Relaxed structures: Fm-3m K2Se(111) on P-421m BaTe3(101)

6 cells of K2Se(111) on 2 of BaTe3(101), with [1-21] along [10-1]; the film is strained by −1.6% and −2.5% in the plane and +1.9% along its normal. The learned potential PET-MAD placed the film on the substrate, for up to three pairs of terminations. DFT then relaxed up to 6 Å on each side of the interface, with the rest of the substrate held and the rest of the film rigid, and the same atoms of each slab alone.

The interface (24 Ba, 60 K, 30 Se and 72 Te atoms), relaxed in r2SCAN+rVV10:
186
Lattice="0 9.1174 0 -15.9417 0 0 0 0 60.48" pbc="T T F"
Te -10.32 1.037 7.722
Te -2.35 1.037 7.722
Ba -11.868 7.283 8.902
Ba -3.897 7.283 8.902
Te -15.809 6.874 9.2
Te -7.838 6.874 9.2
Te -13.492 4.04 9.258
Te -5.521 4.04 9.258
Te -9.587 4.738 9.687
Te -1.616 4.738 9.687
Te -11.79 1.899 9.918
Te -3.819 1.899 9.918
Ba -7.992 1.724 10.449
Ba -0.021 1.724 10.449
Te -14.264 7.636 11.4
Te -6.293 7.636 11.4
Te -10.255 8.207 11.779
Te -2.284 8.207 11.779
Ba -11.958 5.025 12.464
Ba -3.987 5.025 12.464
Te -15.928 4.834 12.931
Te -7.957 4.834 12.931
Te -13.557 1.945 13.247
Te -5.586 1.945 13.247
Te -9.572 2.645 13.6
Te -1.601 2.645 13.6
Te -11.956 8.857 13.921
Te -3.985 8.857 13.921
Ba -7.971 8.596 14.391
Ba 0 8.596 14.391
Te -14.341 5.444 15.154
Te -6.37 5.444 15.154
Te -10.356 6.114 15.562
Te -2.385 6.114 15.562
Ba -11.956 2.963 16.326
Ba -3.985 2.963 16.326
Te -7.971 2.702 16.795
Te 0 2.702 16.795
Te -13.557 8.913 17.117
Te -5.586 8.913 17.117
Te -9.572 0.496 17.469
Te -1.601 0.496 17.469
Te -11.956 6.708 17.791
Te -3.985 6.708 17.791
Ba -7.971 6.447 18.26
Ba 0 6.447 18.26
Te -14.341 3.295 19.024
Te -6.37 3.295 19.024
Te -10.356 3.965 19.432
Te -2.385 3.965 19.432
Ba -11.956 0.814 20.195
Ba -3.985 0.814 20.195
Te -7.971 0.553 20.665
Te 0 0.553 20.665
Te -13.557 6.764 20.986
Te -5.586 6.764 20.986
Te -9.572 7.465 21.339
Te -1.601 7.465 21.339
Te -11.956 4.559 21.66
Te -3.985 4.559 21.66
Ba -7.971 4.298 22.13
Ba 0 4.298 22.13
Te -14.341 1.146 22.893
Te -6.37 1.146 22.893
Te -10.356 1.816 23.302
Te -2.385 1.816 23.302
Ba -11.956 7.782 24.065
Ba -3.985 7.782 24.065
Te -7.971 7.521 24.535
Te 0 7.521 24.535
Te -13.557 4.615 24.856
Te -5.586 4.615 24.856
Te -1.58 5.305 25.112
Te -9.615 5.336 25.154
Te -11.992 2.385 25.471
Te -3.984 2.432 25.546
Ba -7.97 2.126 26.004
Ba -0.033 2.161 26.03
Te -6.293 8.14 26.72
Te -14.324 8.106 26.776
Te -2.402 8.776 27.214
Te -10.285 8.451 27.407
Ba -3.694 5.579 27.815
Ba -12.049 5.343 27.959
Te -7.581 4.876 28.338
Te -15.735 5.586 28.274
Te -13.678 2.261 28.887
Te -5.624 2.946 28.936
Te -9.588 2.911 29.044
Te -1.351 3.339 29.129
Te -11.598 0.518 29.532
Te -3.779 8.879 29.645
Ba -7.45 0.102 29.904
Ba -0.183 0.014 29.957
Te -14.321 6.037 30.722
Te -8.321 5.963 31.24
K -3.408 2.632 31.948
K -13.839 2.856 32.282
K -5.377 6.938 32.334
K -8.835 2.852 32.409
K -11.393 7.263 32.367
K -0.793 6.736 32.84
Se -6.108 0.919 33.115
Se -0.642 0.863 33.209
Se -11.307 1.164 33.654
Se -3.305 5.329 33.936
Se -13.879 5.664 33.925
Se -8.664 5.805 33.953
K -3.36 8.682 34.636
K -6.016 3.924 34.7
K -13.937 8.751 34.7
K -8.637 8.835 34.712
K -0.609 3.803 34.764
K -11.306 4.127 34.89
K -5.98 0.979 36.935
K -0.661 0.956 36.942
K -11.302 0.995 36.956
K -13.963 5.592 37.076
K -8.619 5.599 37.094
K -3.317 5.551 37.059
Se -11.292 4.05 38.132
Se -5.978 4.05 38.132
Se -0.664 4.05 38.132
Se -13.949 8.609 38.132
Se -8.635 8.609 38.132
Se -3.321 8.609 38.132
K -13.95 2.537 39.284
K -8.636 2.537 39.284
K -3.322 2.537 39.284
K -11.293 7.096 39.284
K -5.979 7.096 39.284
K -0.665 7.096 39.284
K -11.293 4.044 41.474
K -5.979 4.044 41.474
K -0.665 4.044 41.474
K -13.95 8.602 41.474
K -8.636 8.602 41.474
K -3.322 8.602 41.474
Se -13.949 2.531 42.627
Se -8.635 2.531 42.627
Se -3.321 2.531 42.627
Se -11.292 7.089 42.627
Se -5.978 7.089 42.627
Se -0.664 7.089 42.627
K -11.293 1.018 43.779
K -5.979 1.018 43.779
K -0.665 1.018 43.779
K -13.95 5.576 43.779
K -8.636 5.576 43.779
K -3.322 5.576 43.779
K -13.95 2.524 45.969
K -8.636 2.524 45.969
K -3.322 2.524 45.969
K -11.293 7.083 45.969
K -5.979 7.083 45.969
K -0.665 7.083 45.969
Se -11.292 1.011 47.121
Se -5.978 1.011 47.121
Se -0.664 1.011 47.121
Se -13.949 5.57 47.121
Se -8.635 5.57 47.121
Se -3.321 5.57 47.121
K -11.293 4.057 48.274
K -5.979 4.057 48.274
K -0.665 4.057 48.274
K -13.95 8.616 48.274
K -8.636 8.616 48.274
K -3.322 8.616 48.274
K -11.288 1.01 50.44
K -5.974 1.01 50.44
K -0.66 1.01 50.44
K -13.945 5.569 50.44
K -8.631 5.569 50.44
K -3.317 5.569 50.44
Se -11.291 4.054 51.621
Se -5.977 4.054 51.621
Se -0.663 4.054 51.621
Se -13.947 8.613 51.621
Se -8.634 8.613 51.621
Se -3.32 8.613 51.621
K -13.951 2.539 52.761
K -8.637 2.539 52.761
K -3.323 2.539 52.761
K -11.294 7.098 52.761
K -5.98 7.098 52.761
K -0.666 7.098 52.761

The strained slab of Fm-3m K2Se(111) alone (60 K and 30 Se atoms), relaxed in r2SCAN+rVV10:
90
Lattice="0 9.1174 0 -15.9417 0 0 0 0 33.6" pbc="T T F"
K -13.937 2.531 6.676
K -8.623 2.536 6.672
K -3.306 2.537 6.667
K -11.279 7.094 6.671
K -5.962 7.095 6.665
K -0.652 7.093 6.669
Se -11.279 1.015 7.833
Se -5.964 1.013 7.829
Se -0.653 1.013 7.826
Se -13.938 5.572 7.827
Se -8.621 5.573 7.827
Se -3.309 5.572 7.824
K -11.276 4.064 9
K -5.962 4.063 9
K -0.65 4.061 9.002
K -13.932 8.618 9.003
K -8.617 8.622 9.001
K -3.305 8.617 9.003
K -11.278 1.011 11.173
K -5.965 1.012 11.168
K -0.651 1.011 11.17
K -13.936 5.569 11.173
K -8.623 5.567 11.171
K -3.308 5.57 11.167
Se -11.281 4.056 12.306
Se -5.968 4.056 12.306
Se -0.654 4.056 12.306
Se -13.938 8.615 12.306
Se -8.624 8.615 12.306
Se -3.311 8.615 12.306
K -13.939 2.543 13.458
K -8.625 2.543 13.458
K -3.311 2.543 13.458
K -11.282 7.101 13.458
K -5.968 7.101 13.458
K -0.654 7.101 13.458
K -11.282 4.049 15.648
K -5.968 4.049 15.648
K -0.654 4.049 15.648
K -13.939 8.608 15.648
K -8.625 8.608 15.648
K -3.311 8.608 15.648
Se -13.938 2.536 16.8
Se -8.624 2.536 16.8
Se -3.311 2.536 16.8
Se -11.281 7.095 16.8
Se -5.968 7.095 16.8
Se -0.654 7.095 16.8
K -11.282 1.023 17.953
K -5.968 1.023 17.953
K -0.654 1.023 17.953
K -13.939 5.582 17.953
K -8.625 5.582 17.953
K -3.311 5.582 17.953
K -13.939 2.53 20.143
K -8.625 2.53 20.143
K -3.311 2.53 20.143
K -11.282 7.088 20.143
K -5.968 7.088 20.143
K -0.654 7.088 20.143
Se -11.281 1.017 21.295
Se -5.968 1.017 21.295
Se -0.654 1.017 21.295
Se -13.938 5.575 21.295
Se -8.624 5.575 21.295
Se -3.311 5.575 21.295
K -11.282 4.062 22.447
K -5.968 4.062 22.447
K -0.654 4.062 22.447
K -13.939 8.621 22.447
K -8.625 8.621 22.447
K -3.311 8.621 22.447
K -11.277 1.016 24.614
K -5.963 1.016 24.614
K -0.649 1.016 24.614
K -13.934 5.574 24.614
K -8.62 5.574 24.614
K -3.306 5.574 24.614
Se -11.28 4.059 25.794
Se -5.966 4.059 25.794
Se -0.652 4.059 25.794
Se -13.937 8.618 25.794
Se -8.623 8.618 25.794
Se -3.309 8.618 25.794
K -13.94 2.545 26.935
K -8.626 2.545 26.935
K -3.312 2.545 26.935
K -11.283 7.104 26.935
K -5.969 7.104 26.935
K -0.655 7.104 26.935
